Relaxed structures: Zr6AuBi2

In Zr6AuBi2, one Zr atom in 18 (11-fold site) was replaced by Sc, Nb or Hf. All runs used one cell of 27 atoms, in which the atoms and the lattice relaxed.

Zr6AuBi2 (P31m), relaxed in HISS:
{"group": "P31m", "cell": {"a": 7.86, "c": 3.831}, "sites": [["Au", "1a", 0, 0, 0.0002], ["Bi", "2b", "1/3", "2/3", 0.5001], ["Zr", "3c", 0, 0.2481, 0.4999], ["Zr", "3c", 0, 0.5978, 0.9999]]}

Zr6AuBi2 (P31m), relaxed in HSE06:
{"group": "P31m", "cell": {"a": 7.877, "c": 3.822}, "sites": [["Au", "1a", 0, 0, 0.0001], ["Bi", "2b", "1/3", "2/3", 0.5003], ["Zr", "3c", 0, 0.2489, 0.4996], ["Zr", "3c", 0, 0.5983, 0.0001]]}

Sc substituting for Zr (11-fold site) in Zr6AuBi2 (P31m), 1 in 18, relaxed in r2SCAN:
27
Lattice="3.9514 -6.8615 3.8378 3.9514 6.8615 3.8378 -7.9027 0 3.8377" pbc="T T T"
Zr 0.98 -1.718 1.903
Zr -1.963 0 1.925
Zr 0.98 1.718 1.903
Zr 2.353 -4.122 3.834
Zr -1.58 -2.755 3.839
Au 0.045 0 3.835
Sc 3.132 0 3.83
Zr -1.58 2.755 3.839
Zr 2.353 4.122 3.834
Zr -4.716 0 3.858
Bi 3.942 -2.283 5.74
Zr -1.958 0 5.741
Bi 3.942 2.283 5.74
Bi 0.002 -4.577 5.759
Bi -3.951 -2.285 5.772
Zr 0.974 -1.714 5.77
Zr 5.933 0 5.765
Zr 0.974 1.714 5.77
Bi -3.951 2.285 5.772
Bi 0.002 4.577 5.759
Zr -1.577 -2.753 7.678
Au -0.009 0 7.686
Zr 3.181 0 7.66
Zr -1.577 2.753 7.678
Zr 0.988 -1.709 9.595
Zr 0.988 1.709 9.595
Au -0.001 0 11.507

Sc substituting for Zr (11-fold site) in Zr6AuBi2 (P31m), 1 in 18, relaxed in PBEsol:
27
Lattice="3.9224 -6.8119 3.7752 3.9224 6.8119 3.7752 -7.8449 0 3.7753" pbc="T T T"
Zr 0.979 -1.719 1.873
Zr -1.966 0 1.89
Zr 0.979 1.719 1.873
Zr 2.342 -4.099 3.772
Zr -1.564 -2.727 3.776
Zr -4.69 0 3.79
Au 0.035 0 3.77
Sc 3.101 0 3.769
Zr -1.564 2.727 3.776
Zr 2.342 4.099 3.772
Bi 3.913 -2.265 5.646
Bi 3.913 2.265 5.646
Zr -2.935 -5.102 5.665
Bi 0.002 -4.542 5.665
Bi -3.921 -2.268 5.678
Zr 0.973 -1.712 5.674
Zr -1.959 0 5.65
Zr 5.876 0 5.672
Zr 0.973 1.712 5.674
Bi -3.921 2.268 5.678
Bi 0.002 4.542 5.665
Zr -2.935 5.102 5.665
Zr 3.148 0 7.54
Zr -1.56 -2.725 7.554
Au -0.007 0 7.561
Zr -1.56 2.725 7.554
Au 0.002 0 11.321

Sc substituting for Zr (11-fold site) in Zr6AuBi2 (P31m), 1 in 18, relaxed in HSE06:
27
Lattice="3.9333 -6.8351 3.8295 3.9333 6.8351 3.8295 -7.866 0 3.8289" pbc="T T T"
Zr 0.974 -1.705 1.898
Zr -1.952 0 1.917
Zr 0.974 1.705 1.898
Zr 2.342 -4.107 3.826
Zr -1.571 -2.741 3.832
Au 0.042 0 3.83
Sc 3.117 0 3.82
Zr -1.571 2.741 3.832
Zr 2.342 4.107 3.826
Zr -4.69 0 3.857
Bi 0.003 -4.557 5.747
Bi 3.924 -2.281 5.731
Zr -1.95 0 5.735
Zr 5.901 0 5.748
Bi 3.924 2.281 5.731
Bi 0.003 4.557 5.747
Bi -3.934 -2.282 5.756
Zr 0.969 -1.705 5.758
Zr 0.969 1.705 5.758
Bi -3.934 2.282 5.756
Zr 3.172 0 7.638
Zr -1.571 -2.739 7.661
Au -0.007 0 7.673
Zr -1.571 2.739 7.661
Zr 0.987 -1.7 9.575
Zr 0.987 1.7 9.575
Au -0.003 0 11.474

Nb substituting for Zr (11-fold site) in Zr6AuBi2 (P31m), 1 in 18, relaxed in r2SCAN:
27
Lattice="3.9407 -6.833 3.8263 3.9407 6.833 3.8263 -7.8806 0 3.8255" pbc="T T T"
Zr 0.989 -1.694 1.932
Zr -1.969 0 1.915
Zr 0.989 1.694 1.932
Zr 2.356 -4.092 3.818
Zr -1.583 -2.751 3.829
Zr -4.71 0 3.816
Au -0.014 0 3.833
Nb 3.177 0 3.828
Zr -1.583 2.751 3.829
Zr 2.356 4.092 3.818
Bi 0.005 -4.553 5.739
Bi 3.934 -2.27 5.725
Zr 0.995 -1.695 5.717
Zr 0.995 1.695 5.717
Bi 3.934 2.27 5.725
Bi 0.005 4.553 5.739
Bi -3.946 -2.263 5.756
Zr -1.982 0 5.77
Bi -3.946 2.263 5.756
Au 0.014 0 7.642
Zr -1.579 -2.76 7.659
Zr 3.177 0 7.662
Au 7.871 0 7.653
Zr -1.579 2.76 7.659
Zr -1.977 0 9.53
Zr 0.981 -1.706 9.566
Zr 0.981 1.706 9.566

Nb substituting for Zr (11-fold site) in Zr6AuBi2 (P31m), 1 in 18, relaxed in PBEsol:
27
Lattice="3.9156 -6.775 3.7681 3.9156 6.775 3.7681 -7.8305 0 3.7675" pbc="T T T"
Zr 0.99 -1.692 1.901
Zr -1.964 0 1.885
Zr 0.99 1.692 1.901
Zr 2.343 -4.068 3.759
Zr -1.569 -2.72 3.771
Zr -4.694 0 3.766
Au -0.011 0 3.773
Nb 3.127 0 3.77
Zr -1.569 2.72 3.771
Zr 2.343 4.068 3.759
Bi 3.909 -2.249 5.633
Zr 0.995 -1.693 5.632
Zr 0.995 1.693 5.632
Bi 3.909 2.249 5.633
Zr -2.933 -5.072 5.652
Bi 0.004 -4.518 5.652
Bi -3.919 -2.24 5.673
Zr -1.974 0 5.677
Bi -3.919 2.24 5.673
Bi 0.004 4.518 5.652
Zr -2.933 5.072 5.652
Zr -1.56 -2.73 7.543
Au 0.011 0 7.527
Zr 3.142 0 7.538
Au 7.823 0 7.536
Zr -1.56 2.73 7.543
Zr -1.972 0 9.391

Nb substituting for Zr (11-fold site) in Zr6AuBi2 (P31m), 1 in 18, relaxed in HSE06:
27
Lattice="3.9198 -6.8069 3.8175 3.9198 6.8069 3.8175 -7.8385 0 3.8163" pbc="T T T"
Zr 0.981 -1.687 1.927
Zr -1.958 0 1.912
Zr 0.981 1.687 1.927
Zr 2.343 -4.074 3.809
Zr -1.574 -2.741 3.819
Zr -4.681 0 3.795
Au -0.012 0 3.825
Nb 3.174 0 3.819
Zr -1.574 2.741 3.819
Zr 2.343 4.074 3.809
Bi 0.006 -4.534 5.725
Bi -3.927 -2.255 5.74
Bi 3.912 -2.261 5.714
Zr 0.987 -1.686 5.704
Zr 0.987 1.686 5.704
Bi -3.927 2.255 5.74
Bi 3.912 2.261 5.714
Bi 0.006 4.534 5.725
Zr -1.974 0 5.763
Zr -1.573 -2.751 7.64
Au 0.019 0 7.624
Au 7.829 0 7.635
Zr -1.573 2.751 7.64
Zr 3.164 0 7.657
Zr 0.975 -1.7 9.544
Zr -1.967 0 9.5
Zr 0.975 1.7 9.544

Hf substituting for Zr (11-fold site) in Zr6AuBi2 (P31m), 1 in 18, relaxed in r2SCAN:
27
Lattice="3.9541 -6.8457 3.8306 3.9541 6.8457 3.8306 -7.9082 0 3.8306" pbc="T T T"
Zr 0.99 -1.703 1.916
Zr -1.965 0 1.918
Zr 0.99 1.703 1.916
Zr 2.363 -4.098 3.828
Zr -1.588 -2.753 3.831
Zr -4.732 0 3.845
Au 0.004 0 3.834
Hf 3.146 0 3.83
Zr -1.588 2.753 3.831
Zr 2.363 4.098 3.828
Bi 0.001 -4.568 5.746
Bi 3.954 -2.281 5.739
Zr 0.99 -1.707 5.743
Zr 0.99 1.707 5.743
Bi 3.954 2.281 5.739
Bi 0.001 4.568 5.746
Bi -3.951 -2.279 5.754
Zr -1.97 0 5.752
Bi -3.951 2.279 5.754
Zr 3.176 0 7.647
Zr -1.584 -2.755 7.664
Au 0.001 0 7.661
Au 7.903 0 7.659
Zr -1.584 2.755 7.664
Zr 0.986 -1.705 9.576
Zr -1.975 0 9.567
Zr 0.986 1.705 9.576

Hf substituting for Zr (11-fold site) in Zr6AuBi2 (P31m), 1 in 18, relaxed in PBEsol:
27
Lattice="3.9239 -6.7949 3.7734 3.9239 6.7949 3.7734 -7.8477 0 3.7734" pbc="T T T"
Zr 0.988 -1.701 1.887
Zr -1.964 0 1.889
Zr 0.988 1.701 1.887
Zr 2.35 -4.077 3.771
Zr -1.57 -2.723 3.774
Zr -4.705 0 3.785
Au 0.004 0 3.777
Hf 3.111 0 3.774
Zr -1.57 2.723 3.774
Zr 2.35 4.077 3.771
Zr -2.938 -5.092 5.66
Bi 0.001 -4.533 5.661
Bi -3.921 -2.264 5.667
Bi 3.925 -2.266 5.654
Zr 0.988 -1.705 5.659
Zr -1.969 0 5.665
Zr 5.875 0 5.651
Zr 0.988 1.705 5.659
Bi -3.921 2.264 5.667
Bi 3.925 2.266 5.654
Bi 0.001 4.533 5.661
Zr -2.938 5.092 5.66
Zr -1.568 -2.725 7.549
Au 0 0 7.547
Zr 3.143 0 7.535
Au 7.844 0 7.544
Zr -1.568 2.725 7.549

Hf substituting for Zr (11-fold site) in Zr6AuBi2 (P31m), 1 in 18, relaxed in HISS:
27
Lattice="3.929 -6.8034 3.8281 3.929 6.8034 3.8281 -7.8581 0 3.8281" pbc="T T T"
Zr 0.979 -1.687 1.913
Zr -1.946 0 1.917
Zr 0.979 1.687 1.913
Zr 2.347 -4.071 3.825
Zr -1.58 -2.737 3.828
Zr -4.698 0 3.847
Au 0.007 0 3.831
Hf 3.131 0 3.827
Zr -1.58 2.737 3.828
Zr 2.347 4.071 3.825
Bi 0 -4.54 5.742
Bi -3.926 -2.268 5.749
Bi 3.929 -2.269 5.737
Zr 0.979 -1.691 5.741
Zr -1.949 0 5.745
Zr 0.979 1.691 5.741
Bi -3.926 2.268 5.749
Bi 3.929 2.269 5.737
Bi 0 4.54 5.742
Zr 3.16 0 7.638
Zr -1.576 -2.738 7.659
Au 0.001 0 7.657
Au 7.853 0 7.654
Zr -1.576 2.738 7.659
Zr 0.977 -1.686 9.571
Zr -1.955 0 9.562
Zr 0.977 1.686 9.571

Hf substituting for Zr (11-fold site) in Zr6AuBi2 (P31m), 1 in 18, relaxed in HSE06:
27
Lattice="3.9374 -6.8183 3.8224 3.9374 6.8183 3.8224 -7.8748 0 3.8224" pbc="T T T"
Zr 0.984 -1.695 1.91
Zr -1.955 0 1.913
Zr 0.984 1.695 1.91
Zr 2.353 -4.081 3.819
Zr -1.582 -2.741 3.823
Zr -4.711 0 3.84
Au 0.006 0 3.826
Hf 3.134 0 3.822
Zr -1.582 2.741 3.823
Zr 2.353 4.081 3.819
Bi 0 -4.549 5.734
Bi -3.934 -2.273 5.74
Bi 3.938 -2.275 5.729
Zr 0.983 -1.699 5.733
Zr -1.959 0 5.738
Zr 0.983 1.699 5.733
Bi -3.934 2.273 5.74
Bi 3.938 2.275 5.729
Bi 0 4.549 5.734
Zr -1.579 -2.742 7.648
Au 0.001 0 7.646
Zr 3.164 0 7.628
Au 7.87 0 7.643
Zr -1.579 2.742 7.648
Zr -1.964 0 9.549
Zr 0.981 -1.695 9.557
Zr 0.981 1.695 9.557
